Relaxed point defects in Sc8RuCu2 (C2/m)

Each is one defect in a periodic cell, named by the atoms that it adds and removes. Nearby atoms may have rearranged, and its site needn't be the most stable one. Unless it was free, the lattice is the bulk crystal's, which may come from another functional.

One Cu vacancy (Cu11Ru6Sc48, net moment 1.8 μB), relaxed in r2SCAN:
65
Lattice="4.1496 0 -11.8282 9.9867 -7.1344 -5.9283 -9.9867 -7.1344 5.9283" pbc="T T T"
Sc 11.469 -7.134 -14.478
Sc 9.619 -9.485 -13.663
Sc 9.619 -4.784 -13.663
Cu 7.665 -7.134 -13.585
Sc 6.881 -9.488 -11.991
Sc 6.881 -4.781 -11.991
Ru 4.171 -9.534 -11.826
Ru 4.171 -4.734 -11.826
Sc 9.364 -7.134 -11.657
Sc 3.221 -11.88 -10.633
Sc 3.223 -7.134 -10.647
Sc 3.221 -2.389 -10.633
Cu 8.589 -9.451 -10.075
Cu 8.589 -4.818 -10.075
Sc 6.574 -7.134 -10.001
Sc 4.686 -9.475 -9.203
Sc 4.686 -4.794 -9.203
Sc 1.454 -9.518 -8.557
Sc 1.454 -4.751 -8.557
Sc 9.398 -7.134 -8.52
Cu -2.298 -9.512 -7.675
Sc 7.553 -9.504 -7.72
Sc -0.361 -7.134 -7.709
Cu 5.495 -7.134 -7.65
Cu -2.298 -4.757 -7.675
Sc 7.553 -4.765 -7.72
Sc 2.946 -11.897 -7.137
Sc 2.902 -7.134 -7.06
Sc 2.946 -2.372 -7.137
Sc 4.769 -9.523 -6.097
Sc 4.769 -4.746 -6.097
Ru 2.033 -9.509 -5.911
Ru -5.796 -7.134 -5.877
Ru 2.033 -4.76 -5.911
Sc -0.655 -9.602 -5.752
Sc -2.951 -7.134 -5.765
Sc 7.25 -7.134 -5.766
Sc -0.655 -4.667 -5.752
Sc 1.184 -11.912 -4.679
Sc 1.184 -2.357 -4.679
Sc 0.962 -7.134 -4.584
Cu 6.491 -9.525 -4.192
Cu 6.491 -4.744 -4.192
Sc -3.455 -9.621 -4.059
Sc 4.466 -7.134 -4.138
Sc -3.455 -4.648 -4.059
Sc 2.633 -9.504 -3.297
Sc -5.253 -7.134 -3.286
Sc 2.633 -4.765 -3.297
Sc -0.498 -9.627 -2.609
Sc -0.498 -4.642 -2.609
Sc -2.29 -7.134 -2.205
Cu -4.494 -9.542 -1.745
Cu -4.494 -4.727 -1.745
Sc 0.992 -11.957 -1.18
Sc 0.937 -7.134 -1.219
Sc 0.992 -2.312 -1.18
Sc -5.155 -7.134 -0.198
Ru -7.887 -7.134 0.028
Sc -2.707 -9.434 0.08
Sc -2.707 -4.835 0.08
Sc -5.483 -9.508 1.769
Cu -3.503 -7.134 1.773
Sc -5.483 -4.761 1.769
Sc -7.317 -7.134 2.724
